Relaxed crystal structures

Be7BP3 (Amm2), relaxed in r2SCAN+rVV10:
{"group": "Amm2", "cell": {"a": 3.486, "b": 6.951, "c": 10.012}, "sites": [["B", "2a", 0, 0, 0], ["P", "2a", 0, 0, 0.498], ["P", "4e", 0.5, 0.2473, 0.2508], ["Be", "2b", 0.5, 0, 0.1125], ["Be", "2b", 0.5, 0, 0.8927], ["Be", "2b", 0.5, 0, 0.6232], ["Be", "4d", 0, 0.2311, 0.1153], ["Be", "4d", 0, 0.2355, 0.8849]]}

Be3Sb2 (P42/nmc), relaxed in r2SCAN+rVV10:
{"group": "P4_2/nmc", "origin": 1, "cell": {"a": 8.154, "c": 11.337}, "sites": [["Be", "8g", 0, 0.2359, 0.1355], ["Be", "8g", 0, 0.2653, 0.3936], ["Be", "8g", 0, 0.2582, 0.6202], ["Sb", "4c", 0, 0, 0.2687], ["Sb", "4d", 0, 0.5, 0.2513], ["Sb", "8f", 0.2353, 0.2353, 0]]}
